Relaxed structures: Fm-3m Ag(111) on I4/mmm Ca4As2O(001)

15 cells of Ag(111) on 5 of Ca4As2O(001), with [31-4] along [2-10]; the film is strained by −0.8% and −4.5% in the plane and +2.3% along its normal. The learned potential PET-MAD placed the film on the substrate, for up to three pairs of terminations. DFT then relaxed up to 6 Å on each side of the interface, with the rest of the substrate held and the rest of the film rigid, and the same atoms of each slab alone.

The interface (Ag75As30Ca60O15), relaxed in r2SCAN+rVV10:
180
Lattice="4.5304 9.0607 0 -9.0607 4.5304 0 0 0 46.08" pbc="T T F"
Ca 0.002 0.004 6.736
Ca -4.529 4.535 6.736
Ca 0.001 4.535 6.736
Ca -4.529 9.065 6.736
Ca 0.002 9.065 6.736
As -2.268 2.263 7.142
As -6.798 6.793 7.142
As -2.268 6.793 7.142
As 2.263 6.793 7.142
As -2.268 11.324 7.142
O -4.531 4.529 9.207
O -0.001 4.529 9.207
O -4.531 9.06 9.207
O -0.001 9.06 9.207
O 4.53 9.06 9.207
Ca -0.003 2.265 9.257
Ca -6.798 4.53 9.254
Ca -2.268 4.53 9.254
Ca 2.263 4.53 9.254
Ca -4.533 6.795 9.257
Ca -0.003 6.795 9.257
Ca -2.268 9.061 9.254
Ca 2.263 9.061 9.254
Ca -4.533 11.326 9.257
Ca -0.003 11.326 9.257
As -2.265 2.265 11.355
As -6.796 6.795 11.355
As -2.265 6.795 11.355
As 2.265 6.795 11.355
As -2.265 11.326 11.355
Ca 0 0 11.884
Ca -4.53 4.53 11.884
Ca 0 4.53 11.884
Ca -4.53 9.061 11.884
Ca 0 9.061 11.884
Ca -2.265 2.265 14.3
Ca -6.796 6.795 14.3
Ca -2.265 6.795 14.3
Ca 2.265 6.795 14.3
Ca -2.265 11.326 14.3
As 0 0 14.829
As -4.53 4.53 14.829
As 0 4.53 14.829
As -4.53 9.061 14.829
As 0 9.061 14.829
Ca -4.53 2.265 16.931
O -2.265 2.265 16.931
Ca 0 2.265 16.931
Ca -6.796 4.53 16.931
Ca -2.265 4.53 16.931
Ca 2.265 4.53 16.931
O -6.796 6.795 16.931
Ca -4.53 6.795 16.931
O -2.265 6.795 16.931
Ca 0 6.795 16.931
O 2.265 6.795 16.931
Ca -2.265 9.061 16.931
Ca 2.265 9.061 16.931
Ca -4.53 11.326 16.931
O -2.265 11.326 16.931
As 0 0 19.034
As -4.53 4.53 19.034
As 0 4.53 19.034
As -4.53 9.061 19.034
As 0 9.061 19.034
Ca -2.265 2.265 19.563
Ca -6.796 6.795 19.563
Ca -2.265 6.795 19.563
Ca 2.265 6.795 19.563
Ca -2.265 11.326 19.563
Ca 0 0 21.979
Ca -4.53 4.53 21.979
Ca 0 4.53 21.979
Ca -4.53 9.061 21.979
Ca 0 9.061 21.979
As -2.265 2.265 22.508
As -6.796 6.795 22.508
As -2.265 6.795 22.508
As 2.265 6.795 22.508
As -2.265 11.326 22.508
Ca 0.004 2.269 24.6
O -9.058 4.532 24.585
Ca -6.798 4.531 24.592
O -4.537 4.526 24.575
Ca -2.265 4.53 24.585
O 0.006 4.533 24.576
Ca -4.533 6.791 24.603
Ca -0.001 6.796 24.573
Ca -6.792 9.059 24.593
O -4.533 9.059 24.586
Ca -2.269 9.052 24.586
O 0 9.06 24.575
Ca 2.269 9.068 24.583
Ca -4.53 11.325 24.594
Ca 0.001 11.324 24.573
As -2.257 2.28 26.685
As -6.794 6.793 26.75
As -2.274 6.779 26.69
As 2.265 6.809 26.677
As -2.266 11.311 26.681
Ca -4.541 4.478 27.145
Ca 0.011 4.579 27.143
Ca 0.002 9.06 27.139
Ca -0.012 0.005 27.167
Ca -4.517 9.057 27.172
Ag -1.857 3.118 29.371
Ag -2.705 5.93 29.394
Ag 1.794 7.355 29.354
Ag -1.824 10.747 29.361
Ag 0.873 2.544 29.61
Ag -5.454 6.504 29.59
Ag -7.252 4.368 29.811
Ag -6.378 9.192 29.804
Ag -4.545 11.318 29.764
Ag -0.903 7.984 29.858
Ag 3.576 9.475 29.938
Ag 0.876 10.126 29.868
Ag -4.507 3.786 29.979
Ag -0.041 5.264 29.969
Ag -3.615 8.616 29.953
Ag -0.696 2.109 32.122
Ag -1.662 4.777 32.115
Ag -4.333 5.451 32.145
Ag -7.042 6.012 32.135
Ag 2.92 6.315 32.125
Ag -0.73 9.647 32.141
Ag -3.387 2.653 32.233
Ag -6.123 3.268 32.196
Ag 1.127 4.164 32.217
Ag 0.231 6.899 32.208
Ag -2.48 7.478 32.214
Ag -5.225 8.108 32.195
Ag 2.013 8.992 32.202
Ag -3.409 10.252 32.192
Ag -4.302 12.938 32.219
Ag -2.218 1.566 34.57
Ag -0.405 3.68 34.57
Ag -3.124 4.284 34.57
Ag -5.842 4.888 34.57
Ag -8.56 5.492 34.57
Ag 1.407 5.794 34.57
Ag -1.311 6.398 34.57
Ag -4.03 7.002 34.57
Ag -6.748 7.606 34.57
Ag 3.219 7.908 34.57
Ag 0.501 8.512 34.57
Ag -2.218 9.117 34.57
Ag -4.936 9.72 34.57
Ag -0.405 11.231 34.57
Ag -3.124 11.835 34.57
Ag 0.762 2.556 36.964
Ag -1.956 3.16 36.964
Ag -4.675 3.764 36.964
Ag -7.393 4.369 36.964
Ag -0.144 5.275 36.964
Ag -2.862 5.879 36.964
Ag -5.581 6.483 36.964
Ag 1.668 7.389 36.964
Ag -1.05 7.993 36.964
Ag -3.768 8.597 36.964
Ag -6.487 9.201 36.964
Ag 3.48 9.503 36.964
Ag 0.762 10.107 36.964
Ag -1.956 10.711 36.964
Ag -4.675 11.315 36.964
Ag -0.777 2.044 39.388
Ag -3.496 2.648 39.388
Ag -6.214 3.252 39.388
Ag 1.035 4.158 39.388
Ag -1.683 4.762 39.388
Ag -4.402 5.366 39.388
Ag -7.12 5.97 39.388
Ag 2.847 6.272 39.388
Ag 0.129 6.876 39.388
Ag -2.589 7.48 39.388
Ag -5.308 8.084 39.388
Ag 1.941 8.99 39.388
Ag -0.777 9.594 39.388
Ag -3.496 10.198 39.388
Ag -4.402 12.916 39.388

The strained slab of Fm-3m Ag(111) alone (Ag75), relaxed in r2SCAN+rVV10:
75
Lattice="4.5304 9.0607 0 -9.0607 4.5304 0 0 0 23.04" pbc="T T F"
Ag 0.854 2.583 6.704
Ag -1.865 3.188 6.703
Ag -4.582 3.792 6.702
Ag -7.3 4.395 6.704
Ag -0.052 5.3 6.705
Ag -2.771 5.906 6.702
Ag -5.49 6.511 6.704
Ag 1.761 7.415 6.704
Ag -0.956 8.02 6.704
Ag -3.675 8.624 6.709
Ag -6.395 9.228 6.705
Ag 3.573 9.53 6.7
Ag 0.856 10.133 6.701
Ag -1.863 10.739 6.704
Ag -4.582 11.342 6.704
Ag -0.692 2.066 9.125
Ag -3.41 2.67 9.124
Ag -6.128 3.274 9.124
Ag 1.121 4.18 9.126
Ag -1.598 4.784 9.124
Ag -4.316 5.388 9.125
Ag -7.034 5.992 9.125
Ag 2.934 6.294 9.126
Ag 0.215 6.898 9.126
Ag -2.504 7.502 9.121
Ag -5.221 8.106 9.125
Ag 2.027 9.014 9.123
Ag -0.691 9.615 9.125
Ag -3.408 10.221 9.126
Ag -4.316 12.939 9.124
Ag 0.467 0.942 11.521
Ag -2.251 1.546 11.521
Ag -0.439 3.66 11.521
Ag -3.157 4.264 11.521
Ag -5.875 4.868 11.521
Ag 1.373 5.774 11.521
Ag -1.345 6.378 11.521
Ag -4.063 6.982 11.521
Ag -6.782 7.586 11.521
Ag 3.185 7.888 11.521
Ag 0.467 8.492 11.521
Ag -2.251 9.096 11.521
Ag -4.969 9.7 11.521
Ag -0.439 11.21 11.521
Ag -3.157 11.815 11.521
Ag 0.728 2.536 13.915
Ag -1.99 3.14 13.915
Ag -4.708 3.744 13.915
Ag -7.426 4.348 13.915
Ag -0.178 5.254 13.915
Ag -2.896 5.859 13.915
Ag -5.614 6.463 13.915
Ag 1.634 7.369 13.915
Ag -1.084 7.973 13.915
Ag -3.802 8.577 13.915
Ag -6.52 9.181 13.915
Ag 3.447 9.483 13.915
Ag 0.728 10.087 13.915
Ag -1.99 10.691 13.915
Ag -4.708 11.295 13.915
Ag -0.811 2.023 16.34
Ag -3.529 2.627 16.34
Ag -6.247 3.232 16.34
Ag 1.001 4.138 16.34
Ag -1.717 4.742 16.34
Ag -4.435 5.346 16.34
Ag -7.153 5.95 16.34
Ag 2.813 6.252 16.34
Ag 0.095 6.856 16.34
Ag -2.623 7.46 16.34
Ag -5.341 8.064 16.34
Ag 1.907 8.97 16.34
Ag -0.811 9.574 16.34
Ag -3.529 10.178 16.34
Ag -4.435 12.896 16.34
